Relaxed surfaces of Li2Ca2Cu15 (R-3m)

Miller indices refer to the conventional cell with roughly a = 8.5 Å, c = 12.4 Å. A slab's termination, or an adsorbate's site, needn't be the most stable one. Unless it was free, the lattice is the bulk crystal's, which may come from another functional.

A (10-11) slab (8 Ca, 60 Cu and 8 Li atoms), relaxed in r2SCAN:
76
Lattice="8.5506 0 0 0 9.5972 0 0 0 27.7205" pbc="T T F"
Cu 4.275 5.224 7.685
Ca 4.275 2.149 8.345
Ca 0 6.865 8.358
Cu 2.161 4.565 8.589
Cu 6.389 4.565 8.589
Cu 2.144 9.396 8.606
Cu 6.407 9.396 8.606
Cu 3.009 6.95 8.811
Cu 5.541 6.95 8.811
Cu 1.234 2.109 8.855
Cu 7.316 2.109 8.855
Cu 0 4.124 9.671
Cu 4.275 8.928 9.685
Li 0 9.557 9.967
Li 4.275 4.743 10.085
Cu 2.621 1.025 10.674
Cu 5.929 1.025 10.674
Cu 2.117 3.399 10.709
Cu 6.434 3.399 10.709
Cu 1.647 5.817 10.672
Cu 6.904 5.817 10.672
Cu 2.135 8.196 10.688
Cu 6.416 8.196 10.688
Li 0 1.941 11.302
Li 4.275 6.788 11.298
Cu 4.275 2.673 11.677
Cu 0 7.485 11.675
Cu 2.979 4.649 12.602
Cu 5.571 4.649 12.602
Cu 1.297 9.447 12.596
Cu 7.253 9.447 12.596
Cu 2.14 2.221 12.87
Cu 6.411 2.221 12.87
Ca 0 4.623 12.863
Cu 2.136 7.024 12.858
Cu 6.414 7.024 12.858
Ca 4.275 9.433 12.87
Cu 0 1.477 13.865
Cu 4.275 6.29 13.855
Cu 2.139 0.743 14.862
Cu 6.412 0.743 14.862
Ca 4.275 3.145 14.858
Cu 2.136 5.546 14.851
Cu 6.415 5.546 14.851
Ca 0 7.931 14.851
Cu 1.296 3.119 15.118
Cu 7.255 3.119 15.118
Cu 2.978 7.918 15.125
Cu 5.573 7.918 15.125
Cu 4.275 0.282 16.045
Cu 0 5.094 16.043
Li 0 0.979 16.423
Li 4.275 5.826 16.418
Cu 2.629 1.95 17.049
Cu 5.922 1.95 17.049
Cu 2.158 4.368 17.011
Cu 6.392 4.368 17.011
Cu 1.654 6.742 17.046
Cu 6.897 6.742 17.046
Cu 2.14 9.168 17.033
Cu 6.41 9.168 17.033
Li 0 3.024 17.636
Li 4.275 7.808 17.753
Cu 4.275 3.643 18.05
Cu 0 8.437 18.036
Cu 1.266 0.818 18.91
Cu 7.285 0.818 18.91
Cu 3.041 5.658 18.865
Cu 5.51 5.658 18.865
Cu 2.114 3.202 19.131
Cu 6.437 3.202 19.131
Cu 2.132 7.969 19.115
Cu 6.419 7.969 19.115
Ca 4.275 0.902 19.362
Ca 0 5.618 19.376
Cu 0 2.543 20.035

A (10-11) slab (4 Ca, 30 Cu and 4 Li atoms), relaxed in r2SCAN with the first 13 atoms held:
38
Lattice="6.4269 0 0 -0.7388 6.3843 0 0 0 26.7334" pbc="T T F"
Cu 0.982 0.857 11.619
Cu 4.949 5.311 11.619
Cu -0.235 3.066 11.869
Ca 2.965 3.085 11.886
Cu 2.616 6.266 11.869
Cu 5.319 0.987 12.873
Cu 0.856 2.093 13.877
Ca 0.507 5.274 13.86
Cu 3.707 5.293 13.877
Cu 3.229 1.117 14.128
Cu 4.949 3.048 14.128
Cu 2.616 3.396 15.052
Li 5.699 0.649 15.446
Ca 1.275 4.59 7.415
Cu 1.586 1.468 7.615
Cu 4.412 4.64 7.615
Cu 4.025 0.476 7.853
Cu 5.678 2.332 7.853
Cu 3.359 2.734 8.698
Li -0.723 6.37 8.995
Cu 2.47 0.658 9.702
Cu 0.98 2.617 9.692
Cu 5.318 3.855 9.702
Cu 3.201 5.11 9.692
Li 4.961 1.306 10.32
Cu 0.852 4.967 10.679
Cu 1.73 1.297 16.03
Cu 4.599 4.517 16.03
Cu 0.296 3.26 16.068
Cu 2.483 5.716 16.068
Li 4.16 2.02 16.658
Cu 0.134 5.607 17.068
Cu 0.219 1.489 17.914
Cu 4.234 5.995 17.914
Cu 2.634 0.553 18.149
Cu 5.442 3.704 18.149
Ca 2.211 3.756 18.425
Cu 4.527 1.693 19.06

A (01-12) slab (6 Ca, 45 Cu and 6 Li atoms), relaxed in r2SCAN:
57
Lattice="6.4269 0 0 0 8.5506 0 0 0 29.2442" pbc="T T F"
Cu 5.949 2.031 7.625
Li 0.093 4.613 8.109
Ca 3.628 0.024 8.299
Cu 3.951 3.042 8.532
Cu 0.434 8.526 8.537
Cu 3.907 5.529 8.6
Cu 1.515 2.147 9.043
Cu 1.583 6.494 9.156
Cu 5.645 6.813 9.796
Cu 5.621 1.665 9.901
Cu 2.364 4.266 9.888
Li 5.2 4.253 10.537
Cu 3.311 2.141 10.761
Cu 3.358 6.387 10.794
Cu 4.425 8.538 11.342
Cu 0.978 2.946 11.368
Cu 0.98 5.563 11.378
Ca 1.223 8.533 11.36
Cu 5.295 2.131 12.246
Cu 5.32 6.403 12.239
Ca 3.016 4.264 13.1
Cu 6.179 4.259 13.145
Cu 3.213 1.277 13.178
Cu 3.23 7.254 13.179
Li 5.691 8.535 13.714
Cu 0.848 2.118 13.757
Cu 0.85 6.4 13.762
Cu 4.949 2.547 14.622
Cu 4.949 5.967 14.622
Cu 1.736 8.533 14.622
Cu 2.623 2.118 15.487
Cu 2.622 6.4 15.483
Li 4.207 8.535 15.53
Cu 0.258 1.277 16.066
Ca 0.455 4.264 16.145
Cu 3.719 4.259 16.099
Cu 0.242 7.254 16.065
Cu 4.603 2.131 16.998
Cu 4.579 6.403 17.005
Cu 2.493 2.946 17.877
Cu 2.491 5.563 17.866
Ca 2.249 8.533 17.884
Cu 5.473 8.538 17.902
Cu 0.161 2.141 18.484
Cu 0.114 6.387 18.451
Li 4.698 4.253 18.707
Cu 4.278 1.665 19.344
Cu 1.107 4.266 19.356
Cu 4.254 6.813 19.448
Cu 1.889 6.494 20.088
Cu 1.956 2.147 20.201
Cu 5.992 5.529 20.644
Cu 5.948 3.042 20.712
Cu 3.038 8.526 20.707
Ca 6.271 0.024 20.945
Li 3.379 4.613 21.136
Cu 3.95 2.031 21.619

A (0001) slab (6 Ca, 45 Cu and 6 Li atoms), relaxed in r2SCAN with the first 19 atoms held:
57
Lattice="8.5506 0 0 -4.2753 7.4051 0 0 0 26.3333" pbc="T T F"
Ca 0 4.937 11.625
Cu 2.586 0 11.764
Cu 5.964 0 11.764
Cu -1.293 2.24 11.764
Cu 1.293 2.24 11.764
Cu -2.982 5.165 11.764
Cu 2.982 5.165 11.764
Ca 4.275 2.468 11.902
Li 0 0 12.934
Cu -2.132 3.706 13.711
Cu 2.132 3.706 13.711
Cu 0 7.399 13.711
Cu 0 2.468 13.821
Cu -2.138 6.171 13.821
Cu 2.138 6.171 13.821
Cu 2.132 1.231 13.931
Cu 6.418 1.231 13.931
Cu 4.275 4.943 13.931
Li 0 4.937 14.708
Ca 0 0 7.411
Ca 0 4.937 7.63
Cu 3.025 0.256 7.747
Cu 5.526 0.256 7.747
Cu 1.734 2.492 7.747
Cu 6.817 2.492 7.747
Cu 2.984 4.658 7.747
Cu 5.566 4.658 7.747
Li 4.275 2.468 8.285
Cu 0 2.471 9.571
Cu -2.136 6.17 9.571
Cu 2.136 6.17 9.571
Cu 2.132 1.231 9.729
Cu 6.418 1.231 9.729
Cu 4.275 4.943 9.729
Cu 4.275 0 9.86
Cu -2.138 3.702 9.86
Cu 2.138 3.702 9.86
Li 0 0 10.563
Ca 4.275 2.468 15.867
Cu -1.296 2.708 15.854
Cu 1.296 2.708 15.854
Cu -2.578 4.928 15.854
Cu 2.578 4.928 15.854
Cu -1.282 7.173 15.854
Cu 1.282 7.173 15.854
Ca 0 0 16.05
Li 0 4.937 17.333
Cu 2.186 1.262 17.738
Cu 6.364 1.262 17.738
Cu 4.275 4.881 17.738
Cu 4.275 0.074 17.902
Cu 0 2.414 17.897
Cu 2.202 3.665 17.902
Cu 6.349 3.665 17.902
Cu -2.185 6.198 17.897
Cu 2.185 6.198 17.897
Li 4.275 2.468 19.249

A (11-20) slab (6 Ca, 45 Cu and 6 Li atoms), relaxed in r2SCAN with the first 19 atoms held:
57
Lattice="6.4269 0 0 1.4777 9.4828 0 0 0 26.5529" pbc="T T F"
Cu 1.242 1.5 11.785
Ca 4.442 1.474 11.785
Li 6.416 3.842 11.785
Cu 3.952 4.741 11.785
Li 1.488 5.64 11.785
Ca 3.462 8.009 11.785
Cu 6.662 7.983 11.785
Cu 2.459 3.307 13.078
Cu 5.445 6.175 13.078
Cu 0 0 13.474
Cu 2.334 0.877 13.928
Cu 0.369 2.371 13.923
Cu 4.832 3.865 13.918
Cu 3.072 5.618 13.918
Cu 1.108 7.112 13.923
Cu 5.571 8.606 13.928
Cu 0.739 4.741 14.371
Cu 4.707 1.434 14.768
Cu 3.198 8.049 14.768
Cu 3.213 0 7.544
Li 0.751 0.946 7.549
Ca 2.765 3.267 7.49
Ca 5.139 6.215 7.49
Li 7.154 8.537 7.549
Cu 5.928 3.267 7.622
Cu 1.976 6.216 7.622
Cu 4.728 1.413 8.757
Cu 3.176 8.07 8.757
Cu 0.739 4.741 9.197
Cu 2.345 0.901 9.623
Cu 5.559 8.582 9.623
Cu 0.379 2.364 9.656
Cu 4.804 3.857 9.652
Cu 3.101 5.625 9.652
Cu 7.526 7.119 9.656
Cu 0 0 10.078
Cu 2.452 3.319 10.485
Cu 5.453 6.164 10.485
Ca 2.72 3.272 16.026
Ca 5.185 6.211 16.026
Cu 3.213 0 16.069
Li 0.756 0.905 16.062
Cu 5.916 3.237 16.063
Cu 1.989 6.246 16.063
Li 7.149 8.578 16.062
Cu 4.636 1.519 17.5
Cu 3.269 7.964 17.5
Cu 0.739 4.741 17.783
Cu 2.306 0.849 18.149
Cu 5.599 8.634 18.149
Cu 0.424 2.382 18.164
Cu 4.882 3.938 18.17
Cu 3.023 5.545 18.17
Cu 7.481 7.101 18.164
Cu 0 0 18.356
Cu 2.654 3.183 18.744
Cu 5.251 6.3 18.744

A (11-23) slab (8 Ca, 60 Cu and 8 Li atoms), relaxed in r2SCAN with the first 27 atoms held:
76
Lattice="6.4269 0 0 -0.7388 13.6743 0 0 0 27.5013" pbc="T T F"
Cu 1.595 3.35 12.185
Ca 1.246 10.175 12.168
Cu 4.446 10.184 12.193
Cu 0.504 1.124 12.344
Cu 2.475 5.654 12.268
Cu 5.319 12.491 12.268
Ca 3.703 1.133 12.368
Cu 3.354 7.958 12.351
Li 4.939 5.966 13.112
Cu 5.688 3.228 13.165
Cu 0.982 7.364 13.165
Cu 3.229 12.024 13.44
Cu 0.856 13.004 13.671
Cu 3.354 3.958 13.83
Cu 5.319 8.481 13.751
Cu 0.982 4.938 14.062
Cu 5.688 0.06 14.336
Cu 3.229 9.598 14.336
Li 5.699 10.996 14.39
Ca 1.246 2.155 15.133
Cu 4.446 2.164 15.157
Cu 5.319 4.471 15.233
Cu 0.856 9.004 15.15
Cu 1.736 11.308 15.233
Cu -0.235 6.778 15.309
Ca 2.965 6.787 15.333
Cu 2.616 13.612 15.316
Cu 4.69 0.734 7.726
Cu 2.276 1.731 7.911
Li 0.083 13.057 7.884
Cu -0.031 2.325 8.465
Cu 3.948 12.085 8.566
Ca 1.995 4.623 9.049
Cu 5.221 4.545 9.302
Ca 3.689 9.096 9.301
Cu 3.131 0.015 9.368
Cu 4.069 2.359 9.411
Cu -0.344 6.818 9.361
Cu 1.591 11.334 9.379
Cu 0.459 9.182 9.517
Li 5.864 0.256 10.009
Cu 5.667 11.249 10.121
Cu 1.721 1.794 10.243
Cu 3.999 6.355 10.51
Cu 1.609 7.354 10.704
Cu 6.034 2.828 10.807
Cu 3.356 11.982 10.909
Cu 0.969 12.972 11.141
Cu 3.921 3.938 11.354
Li 0.043 5.329 11.403
Cu 5.668 8.081 11.373
Cu 4.97 8.868 16.136
Li 4.168 11.633 16.097
Cu 0.286 13.022 16.144
Cu 3.229 4 16.367
Cu 0.881 4.985 16.618
Cu 5.332 0.462 16.692
Cu 2.602 9.608 16.793
Cu 0.208 10.606 16.987
Cu 3.217 1.502 17.256
Cu 4.995 5.755 17.27
Li 5.489 3.062 17.516
Cu 3.749 7.827 18.035
Cu 0.858 0.936 18.073
Cu 4.553 10.158 18.142
Cu 1.798 3.279 18.154
Cu 2.667 5.592 18.224
Cu 5.412 12.421 18.195
Ca 0.561 7.876 18.259
Ca 2.212 12.33 18.447
Cu 4.964 0.958 19.04
Cu 0.23 4.905 19.015
Cu 4.68 6.198 19.536
Cu 2.635 1.498 19.585
Cu 0.263 2.529 19.791
Li 4.09 3.651 19.78

A (02-21) slab (6 Ca, 45 Cu and 6 Li atoms), relaxed in r2SCAN with the first 22 atoms held:
57
Lattice="8.5506 0 0 -4.2753 8.5924 0 0 0 25.3232" pbc="T T F"
Li 4.275 2.111 10.72
Cu 1.689 3.233 11.056
Cu 6.861 3.233 11.056
Li 4.275 4.354 11.393
Cu 2.143 0.803 11.613
Cu 6.408 0.803 11.613
Cu 0 5.096 11.622
Ca 4.275 7.307 12.278
Cu -1.293 7.108 12.458
Cu 1.293 7.108 12.458
Cu 4.275 0.553 12.83
Cu -2.138 4.849 12.83
Cu 2.138 4.849 12.83
Cu 2.982 2.589 13.202
Cu 5.568 2.589 13.202
Ca 0 2.391 13.381
Cu 2.143 0.303 14.046
Cu 6.408 0.303 14.046
Cu 4.275 4.601 14.038
Li 0 5.344 14.267
Cu -2.586 6.465 14.603
Cu 2.586 6.465 14.603
Li 4.275 8.428 7.596
Cu -1.299 8.522 7.707
Cu 1.299 8.522 7.707
Cu 4.275 1.959 8.177
Cu -2.13 6.278 8.2
Cu 2.13 6.278 8.2
Ca 0 3.992 8.649
Cu 3.021 3.943 8.976
Cu 5.53 3.943 8.976
Cu 2.118 1.661 9.21
Cu 6.432 1.661 9.21
Cu 4.275 6.009 9.304
Cu -2.933 8.005 9.706
Cu 2.933 8.005 9.706
Ca 0 7.696 9.953
Cu 0 1.395 10.424
Cu -2.138 5.661 10.523
Cu 2.138 5.661 10.523
Li 0 7.617 14.945
Cu 2.168 4.033 15.136
Cu 6.383 4.033 15.136
Cu 4.275 8.338 15.263
Cu 1.359 1.758 15.872
Cu 7.191 1.758 15.872
Ca 4.275 1.914 16.04
Cu 0 3.711 16.329
Cu -2.132 8.093 16.406
Cu 2.132 8.093 16.406
Cu -1.265 5.787 16.652
Cu 1.265 5.787 16.652
Ca 4.275 5.755 16.991
Cu 2.094 3.55 17.445
Cu 6.457 3.55 17.445
Cu 0 7.691 17.418
Li 0 1.108 17.883

A (21-31) slab (8 Ca, 60 Cu and 8 Li atoms), relaxed in r2SCAN with the first 30 atoms held:
76
Lattice="6.4269 0 0 2.2165 14.8528 0 0 0 25.6854" pbc="T T F"
Cu 3.198 7.336 11.065
Cu 3.072 4.764 11.179
Ca 4.201 12.21 11.18
Cu 7.401 12.186 11.173
Cu 2.459 2.309 11.318
Cu 1.108 6.196 11.604
Cu 6.184 10.083 11.891
Cu 1.242 0.206 12.036
Ca 4.442 0.181 12.029
Cu 5.571 7.628 12.029
Cu 5.445 5.056 12.144
Cu 3.811 9.307 12.534
Li 6.416 2.449 12.71
Cu 1.478 8.337 12.716
Cu 3.952 3.31 12.969
Cu 1.847 10.737 12.969
Li 1.488 4.171 13.228
Cu 2.217 13.136 13.222
Cu 6.31 12.166 13.404
Cu 2.459 1.565 13.795
Ca 3.462 6.439 13.91
Cu 6.662 6.415 13.902
Cu 4.55 13.845 13.909
Cu 3.937 11.39 14.048
Cu 0.369 0.424 14.334
Cu 5.445 4.311 14.62
Cu 4.832 1.857 14.759
Cu 2.72 9.287 14.766
Ca 5.92 9.263 14.758
Cu 6.923 14.137 14.873
Cu 3.156 0.055 7.603
Li 0.177 0.141 7.713
Cu 7.483 7.42 7.7
Cu 7.875 9.784 8.034
Cu 5.577 8.864 8.056
Ca 2.573 3.055 8.378
Cu 5.863 3.034 8.539
Cu 3.791 10.534 8.49
Cu 4.151 12.962 8.473
Cu 3.165 8.126 8.65
Cu 1.926 12.01 8.88
Cu 4.61 1.06 9.238
Ca 5.198 5.946 9.152
Cu 2.023 5.978 9.334
Cu 6.121 10.983 9.303
Cu 6.415 13.475 9.287
Cu 2.295 0.223 9.783
Li 7.127 8.21 10.007
Cu 2.239 14.082 10.081
Cu 0.358 1.633 10.223
Cu 4.692 9.115 10.258
Cu 0.734 4.055 10.476
Li 2.215 9.975 10.505
Cu 4.796 3.113 10.666
Cu 3.097 3.5 15.262
Li 7.921 11.512 15.424
Cu 0.746 2.557 15.473
Cu 1.089 4.996 15.749
Cu 5.418 12.367 15.684
Cu 1.437 7.398 15.859
Li 2.98 13.295 15.982
Cu 5.585 6.414 16.202
Cu 5.843 0.628 16.58
Cu 3.325 5.569 16.621
Cu 3.718 7.972 16.631
Cu 4.026 10.46 16.658
Ca 2.702 0.677 16.775
Cu 1.79 9.457 17.069
Cu 6.992 13.354 17.263
Cu 2.064 3.612 17.4
Cu 5.958 8.544 17.385
Cu 6.372 10.952 17.448
Ca 5.313 3.559 17.489
Cu 2.275 11.725 17.856
Cu 4.571 12.55 17.874
Li 1.451 6.565 18.164

A (12-32) slab (10 Ca, 75 Cu and 10 Li atoms), relaxed in r2SCAN with the first 34 atoms held:
95
Lattice="9.5972 0 0 0.9895 10.6508 0 0 0 27.5363" pbc="T T F"
Cu 2.399 1.716 11.57
Cu 7.198 1.716 11.57
Cu 4.799 1.356 11.837
Cu 4.115 10.057 12.044
Ca 8.446 4.737 12.052
Cu 2.142 8.468 12.073
Cu 4.563 7.636 12.379
Cu 9.361 7.645 12.373
Li 9.583 10.292 12.361
Cu 3.647 3.539 12.608
Cu 5.293 5.325 12.844
Cu 6.94 7.111 13.08
Li 1.004 0.359 13.328
Cu 1.226 3.006 13.316
Cu 6.024 3.015 13.309
Cu 6.472 0.594 13.644
Cu 8.445 2.183 13.615
Ca 2.14 5.914 13.637
Cu 5.788 9.295 13.851
Cu 3.389 8.935 14.119
Cu 8.187 8.935 14.119
Cu 0.99 8.575 14.386
Ca 3.648 1.305 14.601
Cu 6.94 5.035 14.622
Cu 8.914 6.624 14.593
Cu 4.563 4.212 14.922
Cu 9.361 4.204 14.928
Li 4.784 6.86 14.91
Cu 8.445 0.107 15.157
Cu 0.495 1.893 15.393
Cu 2.142 3.679 15.63
Li 6.792 7.577 15.877
Cu 2.215 10.233 15.858
Cu 7.014 10.225 15.865
Cu 4.264 1.526 7.828
Cu 3.51 10.477 7.842
Li 9.857 7.041 8.033
Cu 5.857 3.309 8.267
Cu 5.938 9.85 8.282
Cu 1.231 9.866 8.301
Ca 1.04 2.213 8.404
Cu 8.311 9.288 8.637
Cu 6.552 7.528 8.677
Cu 4.843 5.426 8.876
Cu 2.394 5.178 9.037
Cu 7.257 5.162 9.046
Cu 6.062 1.169 9.433
Cu 9.606 4.748 9.435
Ca 3.584 8.083 9.4
Cu 7.932 2.892 9.537
Li 3.743 3.088 9.745
Cu 8.411 0.478 9.823
Cu 3.611 0.451 9.877
Cu 8.433 6.981 10.141
Cu 10.078 8.753 10.263
Cu 2.165 10.558 10.502
Cu 1.235 6.474 10.731
Li 5.783 3.77 10.795
Cu 6.03 6.437 10.787
Cu 1.699 4.023 11.093
Cu 3.65 5.627 11.071
Ca 6.905 9.349 11.108
Cu 9.618 2.103 11.264
Ca 7.047 2.531 16.211
Cu 2.662 7.815 16.193
Cu 4.619 9.41 16.195
Cu 0.956 5.903 16.34
Cu 3.337 5.483 16.681
Cu 8.184 5.484 16.677
Cu 5.747 5.11 16.945
Cu 4.049 3.178 17.127
Ca 9.453 8.551 17.129
Cu 2.153 1.501 17.154
Cu 9.354 0.793 17.439
Cu 4.548 0.766 17.522
Li 0.614 3.686 17.742
Cu 4.589 7.307 17.712
Cu 6.269 9.128 17.961
Cu 6.933 0.262 18.101
Cu 2.088 6.739 18.358
Cu 6.942 6.725 18.406
Cu 7.455 4.349 18.704
Cu 9.313 6.099 18.742
Cu 5.762 2.532 18.804
Ca 3.163 9.629 18.909
Cu 8.156 2.1 19.134
Cu 3.32 2.074 19.186
Cu 0.935 1.638 19.387
Ca 4.345 5.033 19.564
Cu 7.994 8.648 19.602
Cu 9.806 10.37 19.564
Cu 10.3 8.006 19.849
Cu 5.588 7.988 19.894
Li 5.436 0.234 20.16
Li 9.53 4.031 20.435

A (01-15) slab (10 Ca, 75 Cu and 10 Li atoms), relaxed in r2SCAN with the first 38 atoms held:
95
Lattice="8.5506 0 0 4.2753 13.0097 0 0 0 26.3295" pbc="T T F"
Cu 2.138 5.465 11.084
Cu 6.413 5.465 11.084
Cu 5.964 11.97 11.084
Cu 11.137 11.97 11.084
Cu 8.551 4.335 11.577
Ca 4.275 9.584 11.734
Cu 2.143 3.091 11.76
Cu 6.408 3.091 11.76
Cu 7.258 9.845 11.793
Cu 9.844 9.845 11.793
Li 8.551 12.34 12.195
Cu 4.275 1.952 12.255
Li 4.275 4.575 12.316
Cu 2.982 7.07 12.718
Cu 5.568 7.07 12.718
Cu 2.143 0.814 12.751
Cu 6.408 0.814 12.751
Ca 8.551 7.33 12.777
Cu 4.275 12.58 12.934
Cu 1.689 4.945 13.427
Cu 6.861 4.945 13.427
Cu 6.413 11.45 13.427
Cu 10.688 11.45 13.427
Cu 8.551 10.319 13.919
Ca 8.551 2.559 14.076
Cu 2.982 2.82 14.135
Cu 5.568 2.82 14.135
Cu 6.408 9.076 14.102
Cu 10.693 9.076 14.102
Li 4.275 5.315 14.537
Cu 4.275 7.937 14.598
Li 4.275 10.56 14.658
Cu 1.293 0.045 15.06
Cu 7.258 0.045 15.06
Ca 4.275 0.305 15.119
Cu 6.408 6.798 15.093
Cu 10.693 6.798 15.093
Cu 8.551 5.555 15.276
Li 8.551 0.197 7.15
Li 8.551 5.54 7.307
Cu 8.551 2.805 7.756
Ca 4.275 8.445 8.088
Cu 2.078 1.834 8.242
Cu 6.472 1.834 8.242
Cu 7.315 8.063 8.181
Cu 9.786 8.063 8.181
Cu 4.275 0.72 8.383
Cu 2.464 6.092 8.792
Cu 6.087 6.092 8.792
Cu 6.356 12.512 8.753
Cu 10.746 12.512 8.753
Ca 4.275 3.675 9.234
Cu 4.275 11.378 9.274
Cu 1.299 3.936 9.407
Cu 7.252 3.936 9.407
Cu 6.381 10.118 9.448
Cu 10.72 10.118 9.448
Li 8.551 6.309 9.734
Li 8.551 11.529 9.703
Cu 8.551 9.01 9.968
Ca 8.551 1.329 10.333
Cu 2.989 1.082 10.409
Cu 5.562 1.082 10.409
Cu 4.275 6.587 10.536
Cu 6.395 7.876 10.459
Cu 10.706 7.876 10.459
Cu 2.126 4.422 15.769
Cu 6.425 4.422 15.769
Cu 6.836 10.927 15.759
Cu 10.265 10.927 15.759
Cu 4.275 3.286 16.283
Cu 2.143 2.021 16.397
Cu 6.407 2.021 16.397
Cu 2.987 8.81 16.44
Cu 5.563 8.81 16.44
Ca 8.551 8.578 16.492
Cu 8.551 0.911 16.878
Li 4.275 11.376 17.159
Cu 7.274 6.013 17.389
Cu 9.828 6.013 17.389
Cu 6.448 12.771 17.386
Cu 10.653 12.771 17.386
Li 8.551 3.706 17.478
Cu 8.551 11.523 17.511
Ca 4.275 6.218 17.578
Cu 2.545 3.778 18.041
Cu 6.006 3.778 18.041
Cu 6.463 10.369 18.09
Cu 10.638 10.369 18.09
Cu 6.458 7.979 18.533
Cu 10.643 7.979 18.533
Cu 4.275 9.151 18.478
Cu 1.275 1.768 18.671
Cu 7.276 1.768 18.671
Ca 4.275 1.389 18.789

A (10-14) slab (8 Ca, 60 Cu and 8 Li atoms), relaxed in r2SCAN with the first 28 atoms held:
76
Lattice="8.5506 0 0 0 10.6966 0 0 0 25.9279" pbc="T T F"
Cu 2.143 1.19 11.107
Cu 6.408 1.19 11.107
Cu 1.293 5.656 11.595
Cu 7.258 5.656 11.595
Cu 0 0.133 11.787
Ca 4.275 5.498 11.811
Li 0 8.173 11.813
Cu 2.138 9.654 12.158
Cu 6.413 9.654 12.158
Li 4.275 0.438 12.502
Ca 0 3.113 12.505
Cu 4.275 8.478 12.528
Cu 2.982 2.955 12.72
Cu 5.568 2.955 12.72
Cu 2.132 7.42 13.208
Cu 6.418 7.42 13.208
Cu 1.689 0.888 13.582
Cu 6.861 0.888 13.582
Cu 0 6.236 13.582
Cu 2.132 5.052 13.956
Cu 6.418 5.052 13.956
Cu 2.982 9.517 14.444
Cu 5.568 9.517 14.444
Cu 4.275 3.995 14.635
Li 4.275 1.338 14.662
Ca 0 9.359 14.659
Cu 2.138 2.819 15.006
Cu 6.413 2.819 15.006
Cu 2.101 10.541 7.769
Cu 6.449 10.541 7.769
Cu 0 9.299 7.905
Cu 1.469 3.833 8.051
Cu 7.082 3.833 8.051
Li 4.275 4.255 8.368
Cu 2.194 8.141 8.381
Cu 6.357 8.141 8.381
Cu 2.962 1.901 8.736
Cu 5.589 1.901 8.736
Ca 0 1.552 8.951
Cu 4.275 7.018 9.078
Cu 2.205 5.8 9.301
Cu 6.345 5.8 9.301
Li 0 7.167 9.361
Ca 4.275 10.003 9.643
Cu 0 4.646 9.763
Cu 1.267 9.76 9.923
Cu 7.284 9.76 9.923
Cu 2.171 3.595 10.373
Cu 6.379 3.595 10.373
Cu 4.275 2.4 10.716
Cu 2.575 7.715 10.763
Cu 5.975 7.715 10.763
Cu 0 1.616 15.325
Ca 4.275 7.003 15.437
Cu 1.313 6.816 15.525
Cu 7.238 6.816 15.525
Li 0 4.397 15.561
Cu 2.122 0.577 16.04
Cu 6.429 0.577 16.04
Cu 4.275 10.015 16.409
Cu 2.498 4.707 16.472
Cu 6.052 4.707 16.472
Cu 2.115 8.934 16.83
Cu 6.435 8.934 16.83
Cu 1.236 2.605 17.227
Cu 7.314 2.605 17.227
Cu 0 7.78 17.326
Ca 4.275 2.668 17.639
Cu 2.187 6.731 17.753
Cu 6.364 6.731 17.753
Cu 4.275 5.631 17.925
Li 0 4.983 18.125
Ca 0 0.014 18.232
Cu 3.019 0.116 18.239
Cu 5.532 0.116 18.239
Li 4.275 8.37 18.623

A (10-10) slab (10 Ca, 75 Cu and 10 Li atoms), relaxed in r2SCAN:
95
Lattice="8.5506 0 0 0 12.3453 0 0 0 27.3678" pbc="T T F"
Cu 2.062 2.157 7.647
Cu 2.079 5.99 7.631
Cu 2.169 10.336 7.603
Cu 1.27 0 8.606
Ca 4.243 0.181 8.663
Ca 4.298 3.958 8.707
Li 4.243 7.043 8.712
Cu 1.579 8.231 8.706
Li 4.365 9.47 8.742
Cu 8.491 2.018 8.802
Cu 8.519 6.287 8.803
Cu 8.548 10.219 8.774
Cu 7.058 8.271 8.852
Cu 7.253 12.306 8.85
Cu 1.261 4.099 8.97
Cu 7.362 4.118 9.173
Cu 6.381 6.183 9.918
Cu 2.138 1.947 9.994
Cu 6.377 1.976 9.953
Cu 2.143 6.177 9.967
Cu 2.173 10.39 9.96
Cu 6.408 10.361 9.975
Cu 5.543 8.221 10.909
Cu 2.974 8.234 10.956
Cu 4.271 2.176 11.192
Li 0.011 2.934 11.22
Cu 2.594 4.119 11.204
Cu 5.921 4.131 11.197
Li 0.008 5.304 11.218
Cu 4.269 6.06 11.185
Ca 8.547 8.367 11.248
Cu 4.281 10.289 11.217
Ca 0.021 12.197 11.299
Cu 2.998 0.003 11.411
Cu 5.58 0.002 11.365
Cu 6.403 2.061 12.437
Cu 2.14 6.283 12.442
Cu 6.41 6.29 12.434
Cu 2.155 10.178 12.444
Cu 2.15 2.061 12.453
Cu 6.4 10.17 12.456
Cu 7.268 4.119 13.424
Cu 1.304 4.12 13.453
Cu 1.748 0 13.684
Cu 6.827 0 13.684
Li 4.287 1.168 13.667
Cu 0 1.956 13.671
Ca 4.288 4.253 13.709
Cu 8.547 6.173 13.684
Ca 4.288 8.093 13.658
Cu 0 10.389 13.697
Li 4.287 11.177 13.701
Cu 1.304 8.225 13.915
Cu 7.268 8.226 13.944
Cu 2.155 2.168 14.924
Cu 6.4 2.175 14.912
Cu 2.14 6.062 14.926
Cu 6.41 6.055 14.934
Cu 2.15 10.284 14.915
Cu 6.403 10.284 14.931
Cu 2.998 12.342 15.957
Cu 5.58 12.343 16.003
Ca 0.021 0.148 16.069
Ca 8.547 3.978 16.12
Li 0.008 7.041 16.15
Li 0.011 9.411 16.148
Cu 4.281 2.056 16.151
Cu 4.269 6.286 16.183
Cu 2.594 8.226 16.164
Cu 5.921 8.214 16.17
Cu 4.271 10.169 16.176
Cu 2.974 4.111 16.412
Cu 5.543 4.124 16.459
Cu 2.173 1.955 17.407
Cu 6.408 1.984 17.393
Cu 2.143 6.168 17.401
Cu 6.381 6.162 17.449
Cu 2.138 10.398 17.373
Cu 6.377 10.369 17.415
Cu 7.362 8.227 18.195
Cu 1.261 8.246 18.398
Cu 7.253 0.04 18.518
Cu 7.058 4.075 18.516
Cu 8.548 2.126 18.593
Li 4.365 2.875 18.626
Cu 8.519 6.058 18.564
Cu 8.491 10.327 18.566
Cu 1.579 4.115 18.661
Li 4.243 5.302 18.656
Ca 4.298 8.387 18.661
Ca 4.243 12.164 18.704
Cu 1.27 0 18.762
Cu 2.079 6.356 19.737
Cu 2.062 10.188 19.721
Cu 2.169 2.009 19.765
